Relaxed structures: P-3m1 MgCl2(0001) on P4/nmm PrOI(001)

12 cells of MgCl2(0001) on 8 of PrOI(001), with [5-1-40] along [120]; the film is strained by +4.4% and −4.9% in the plane and +0.5% along its normal. The learned potential PET-MAD placed the film on the substrate, for up to three pairs of terminations. DFT then relaxed up to 6 Å on each side of the interface, with the rest of the substrate held and the rest of the film rigid, and the same atoms of each slab alone.

The interface (96 Cl, 32 I, 48 Mg, 32 O and 32 Pr atoms), relaxed in r2SCAN+rVV10:
240
Lattice="4.1046 8.2093 0 -12.3139 8.2093 0 0 0 53.76" pbc="T T F"
I -6.155 4.103 7.199
I -2.05 4.103 7.199
I -10.259 8.208 7.199
I -6.155 8.208 7.199
I -2.05 8.208 7.199
I 2.054 8.208 7.199
I -10.259 12.312 7.199
I -6.155 12.312 7.199
Pr 0.004 2.047 9.136
Pr -8.206 6.152 9.136
Pr -4.101 6.152 9.136
Pr 0.004 6.152 9.136
Pr -8.206 10.256 9.136
Pr -4.101 10.256 9.136
Pr 0.004 10.256 9.136
Pr -8.206 14.361 9.136
O -2.05 2.049 10.343
O -4.1 4.103 10.344
O 0.004 4.103 10.344
O -6.154 6.154 10.343
O -2.05 6.154 10.343
O 2.055 6.154 10.343
O -12.31 8.208 10.344
O -8.205 8.208 10.344
O -4.1 8.208 10.344
O 0.004 8.208 10.344
O -10.259 10.258 10.343
O -6.154 10.258 10.343
O -2.05 10.258 10.343
O -8.205 12.313 10.344
O -4.1 12.313 10.344
O -6.154 14.363 10.343
Pr -6.157 4.105 11.561
Pr -2.052 4.105 11.561
Pr 2.052 4.105 11.561
Pr -10.262 8.209 11.561
Pr -6.157 8.209 11.561
Pr -2.052 8.209 11.561
Pr 2.052 8.209 11.561
Pr -6.157 12.314 11.561
I 0 2.052 13.44
I -8.209 6.157 13.44
I -4.105 6.157 13.44
I 0 6.157 13.44
I -8.209 10.262 13.44
I -4.105 10.262 13.44
I 0 10.262 13.44
I -8.209 14.366 13.44
I -6.157 4.105 16.561
I -2.052 4.105 16.561
I 2.052 4.105 16.561
I -10.262 8.209 16.561
I -6.157 8.209 16.561
I -2.052 8.209 16.561
I 2.052 8.209 16.561
I -6.157 12.314 16.561
Pr 0 2.052 18.44
Pr -8.209 6.157 18.44
Pr -4.105 6.157 18.44
Pr 0 6.157 18.44
Pr -8.209 10.262 18.44
Pr -4.105 10.262 18.44
Pr 0 10.262 18.44
Pr -8.209 14.366 18.44
O 0 0 19.62
O -2.052 2.054 19.621
O -4.105 4.105 19.621
O 0 4.106 19.621
O -6.157 6.156 19.622
O -2.053 6.158 19.622
O 2.053 6.158 19.619
O -8.209 8.209 19.621
O -4.104 8.208 19.621
O 0 8.211 19.621
O -10.261 10.262 19.618
O -6.157 10.26 19.62
O -2.052 10.261 19.622
O -8.209 12.314 19.62
O -4.104 12.313 19.621
O -6.157 14.365 19.619
Pr -6.157 4.105 20.804
Pr -2.052 4.105 20.803
Pr 2.054 4.105 20.802
Pr -10.262 8.209 20.802
Pr -6.157 8.209 20.803
Pr -2.053 8.21 20.804
Pr 2.054 8.21 20.802
Pr -6.158 12.313 20.803
I 0.016 2.053 22.684
I -8.225 6.15 22.684
I -4.108 6.152 22.699
I 0.015 6.171 22.682
I -4.117 10.246 22.689
I -8.219 10.263 22.692
I 0.007 10.276 22.694
I -8.204 14.364 22.695
Cl 2.673 7.022 26.237
Cl -10.29 8.374 26.19
Cl -6.832 9.736 26.246
Cl -9.967 11.804 26.202
Cl -6.507 13.155 26.207
Cl -1.092 2.231 26.282
Cl -4.134 4.271 26.304
Cl -0.741 5.64 26.309
Cl -7.172 6.324 26.284
Cl -3.778 7.701 26.303
Cl -0.385 9.054 26.311
Cl -3.421 11.123 26.304
Mg -0.138 0.393 27.606
Mg 0.202 3.812 27.647
Mg -9.363 6.558 27.59
Mg -9.022 9.975 27.568
Mg -5.599 11.351 27.631
Mg -8.684 13.394 27.573
Mg -3.219 2.446 27.685
Mg -6.282 4.508 27.688
Mg -2.874 5.868 27.69
Mg 0.543 7.233 27.674
Mg -5.939 7.93 27.667
Mg -2.526 9.292 27.692
Cl 1.496 5.397 29.004
Cl -8.125 8.166 28.985
Cl 1.831 8.821 29.034
Cl -4.692 9.538 29.042
Cl -11.165 10.187 28.975
Cl -7.774 11.576 28.964
Cl -4.361 12.961 29.016
Cl -7.416 14.984 28.959
Cl -1.942 4.038 29.056
Cl -5.024 6.111 29.06
Cl -1.604 7.464 29.066
Cl -1.26 10.891 29.066
Cl -0.927 2.223 32.113
Cl -4.006 4.275 32.113
Cl -0.585 5.644 32.113
Cl -7.084 6.328 32.113
Cl 2.835 7.012 32.113
Cl -3.664 7.696 32.113
Cl -10.163 8.38 32.113
Cl -0.243 9.064 32.113
Cl -6.742 9.748 32.113
Cl -3.322 11.116 32.113
Cl -9.821 11.8 32.113
Cl -6.4 13.169 32.113
Mg -0.007 0.4 33.489
Mg -3.086 2.453 33.489
Mg 0.335 3.821 33.489
Mg -6.164 4.505 33.489
Mg -2.744 5.873 33.489
Mg -9.243 6.557 33.489
Mg 0.677 7.242 33.489
Mg -5.822 7.926 33.489
Mg -2.402 9.294 33.489
Mg -8.901 9.978 33.489
Mg -5.48 11.346 33.489
Mg -8.559 13.398 33.489
Cl -1.825 4.05 34.865
Cl 1.596 5.418 34.865
Cl -4.903 6.102 34.865
Cl -1.483 7.47 34.865
Cl -7.982 8.154 34.865
Cl 1.938 8.838 34.865
Cl -4.561 9.523 34.865
Cl -11.06 10.207 34.865
Cl -1.141 10.891 34.865
Cl -7.64 11.575 34.865
Cl -4.219 12.943 34.865
Cl -7.298 14.995 34.865
Cl -0.927 2.223 37.986
Cl -4.006 4.275 37.986
Cl -0.585 5.644 37.986
Cl -7.084 6.328 37.986
Cl 2.835 7.012 37.986
Cl -3.664 7.696 37.986
Cl -10.163 8.38 37.986
Cl -0.243 9.064 37.986
Cl -6.742 9.748 37.986
Cl -3.322 11.116 37.986
Cl -9.821 11.8 37.986
Cl -6.4 13.169 37.986
Mg -0.007 0.4 39.361
Mg -3.086 2.453 39.361
Mg 0.335 3.821 39.361
Mg -6.164 4.505 39.361
Mg -2.744 5.873 39.361
Mg -9.243 6.557 39.361
Mg 0.677 7.242 39.361
Mg -5.822 7.926 39.361
Mg -2.402 9.294 39.361
Mg -8.901 9.978 39.361
Mg -5.48 11.346 39.361
Mg -8.559 13.398 39.361
Cl -1.825 4.05 40.737
Cl 1.596 5.418 40.737
Cl -4.903 6.102 40.737
Cl -1.483 7.47 40.737
Cl -7.982 8.154 40.737
Cl 1.938 8.838 40.737
Cl -4.561 9.523 40.737
Cl -11.06 10.207 40.737
Cl -1.141 10.891 40.737
Cl -7.64 11.575 40.737
Cl -4.219 12.943 40.737
Cl -7.298 14.995 40.737
Cl -0.827 2.217 43.823
Cl -3.906 4.269 43.823
Cl -0.485 5.638 43.823
Cl -6.984 6.322 43.823
Cl 2.935 7.006 43.823
Cl -3.564 7.69 43.823
Cl -10.063 8.374 43.823
Cl -0.143 9.058 43.823
Cl -6.642 9.742 43.823
Cl -3.222 11.111 43.823
Cl -9.721 11.795 43.823
Cl -6.3 13.163 43.823
Mg 0.094 0.397 45.195
Mg -2.984 2.45 45.195
Mg 0.436 3.818 45.195
Mg -6.063 4.502 45.195
Mg -2.642 5.87 45.195
Mg -9.141 6.554 45.195
Mg 0.778 7.238 45.195
Mg -5.721 7.922 45.195
Mg -2.3 9.29 45.195
Mg -8.799 9.975 45.195
Mg -5.379 11.343 45.195
Mg -8.457 13.395 45.195
Cl -1.719 4.046 46.579
Cl 1.702 5.414 46.579
Cl -4.797 6.098 46.579
Cl -1.377 7.466 46.579
Cl -7.876 8.151 46.579
Cl 2.044 8.835 46.579
Cl -4.455 9.519 46.579
Cl -10.954 10.203 46.579
Cl -1.035 10.887 46.579
Cl -7.534 11.571 46.579
Cl -4.113 12.939 46.579
Cl -7.192 14.992 46.579

The strained slab of P-3m1 MgCl2(0001) alone (96 Cl and 48 Mg atoms), relaxed in r2SCAN+rVV10:
144
Lattice="4.1046 8.2093 0 -12.3139 8.2093 0 0 0 33.6" pbc="T T F"
Cl -1.045 2.225 6.653
Cl -4.123 4.277 6.653
Cl -0.702 5.644 6.653
Cl -7.201 6.33 6.654
Cl 2.718 7.016 6.654
Cl -3.78 7.697 6.655
Cl -10.28 8.381 6.655
Cl -0.36 9.065 6.653
Cl -6.859 9.749 6.654
Cl -3.437 11.117 6.654
Cl -9.939 11.803 6.654
Cl -6.517 13.17 6.655
Mg -0.124 0.404 8.035
Mg -3.204 2.455 8.034
Mg 0.217 3.824 8.035
Mg -6.281 4.508 8.034
Mg -2.861 5.875 8.036
Mg -9.36 6.56 8.035
Mg 0.559 7.244 8.034
Mg -5.939 7.928 8.034
Mg -2.518 9.296 8.034
Mg -9.018 9.982 8.034
Mg -5.596 11.348 8.035
Mg -8.677 13.402 8.034
Cl -1.935 4.049 9.406
Cl 1.485 5.42 9.406
Cl -5.013 6.104 9.406
Cl -1.593 7.472 9.407
Cl -8.091 8.158 9.405
Cl 1.827 8.839 9.405
Cl -4.67 9.523 9.405
Cl -11.169 10.21 9.406
Cl -1.251 10.893 9.406
Cl -7.749 11.578 9.406
Cl -4.328 12.945 9.407
Cl -7.408 14.998 9.406
Cl -0.911 2.224 12.481
Cl -3.99 4.277 12.481
Cl -0.569 5.645 12.481
Cl -7.068 6.329 12.481
Cl 2.851 7.013 12.481
Cl -3.648 7.697 12.481
Cl -10.147 8.381 12.481
Cl -0.227 9.066 12.481
Cl -6.726 9.75 12.481
Cl -3.306 11.118 12.481
Cl -9.805 11.802 12.481
Cl -6.384 13.17 12.481
Mg 0.009 0.402 13.857
Mg -3.07 2.454 13.857
Mg 0.351 3.822 13.857
Mg -6.148 4.506 13.857
Mg -2.728 5.875 13.857
Mg -9.227 6.559 13.857
Mg 0.693 7.243 13.857
Mg -5.806 7.927 13.857
Mg -2.386 9.295 13.857
Mg -8.885 9.979 13.857
Mg -5.464 11.348 13.857
Mg -8.543 13.4 13.857
Cl -1.809 4.051 15.233
Cl 1.612 5.419 15.233
Cl -4.887 6.104 15.233
Cl -1.467 7.472 15.233
Cl -7.966 8.156 15.233
Cl 1.954 8.84 15.233
Cl -4.545 9.524 15.233
Cl -11.044 10.208 15.233
Cl -1.125 10.892 15.233
Cl -7.624 11.576 15.233
Cl -4.203 12.945 15.233
Cl -7.282 14.997 15.233
Cl -0.911 2.224 18.354
Cl -3.99 4.277 18.354
Cl -0.569 5.645 18.354
Cl -7.068 6.329 18.354
Cl 2.851 7.013 18.354
Cl -3.648 7.697 18.354
Cl -10.147 8.381 18.354
Cl -0.227 9.066 18.354
Cl -6.726 9.75 18.354
Cl -3.306 11.118 18.354
Cl -9.805 11.802 18.354
Cl -6.384 13.17 18.354
Mg 0.009 0.402 19.729
Mg -3.07 2.454 19.729
Mg 0.351 3.822 19.729
Mg -6.148 4.506 19.729
Mg -2.728 5.875 19.729
Mg -9.227 6.559 19.729
Mg 0.693 7.243 19.729
Mg -5.806 7.927 19.729
Mg -2.386 9.295 19.729
Mg -8.885 9.979 19.729
Mg -5.464 11.348 19.729
Mg -8.543 13.4 19.729
Cl -1.809 4.051 21.105
Cl 1.612 5.419 21.105
Cl -4.887 6.104 21.105
Cl -1.467 7.472 21.105
Cl -7.966 8.156 21.105
Cl 1.954 8.84 21.105
Cl -4.545 9.524 21.105
Cl -11.044 10.208 21.105
Cl -1.125 10.892 21.105
Cl -7.624 11.576 21.105
Cl -4.203 12.945 21.105
Cl -7.282 14.997 21.105
Cl -0.811 2.219 24.191
Cl -3.89 4.271 24.191
Cl -0.469 5.639 24.191
Cl -6.968 6.323 24.191
Cl 2.951 7.007 24.191
Cl -3.548 7.691 24.191
Cl -10.047 8.376 24.191
Cl -0.127 9.06 24.191
Cl -6.626 9.744 24.191
Cl -3.206 11.112 24.191
Cl -9.705 11.796 24.191
Cl -6.284 13.164 24.191
Mg 0.11 0.399 25.564
Mg -2.968 2.451 25.564
Mg 0.452 3.819 25.564
Mg -6.047 4.503 25.564
Mg -2.626 5.872 25.564
Mg -9.125 6.556 25.564
Mg 0.794 7.24 25.564
Mg -5.704 7.924 25.564
Mg -2.284 9.292 25.564
Mg -8.783 9.976 25.564
Mg -5.362 11.344 25.564
Mg -8.441 13.397 25.564
Cl -1.703 4.048 26.947
Cl 1.718 5.416 26.947
Cl -4.781 6.1 26.947
Cl -1.361 7.468 26.947
Cl -7.86 8.152 26.947
Cl 2.06 8.836 26.947
Cl -4.439 9.52 26.947
Cl -10.938 10.204 26.947
Cl -1.019 10.889 26.947
Cl -7.518 11.573 26.947
Cl -4.097 12.941 26.947
Cl -7.175 14.993 26.947
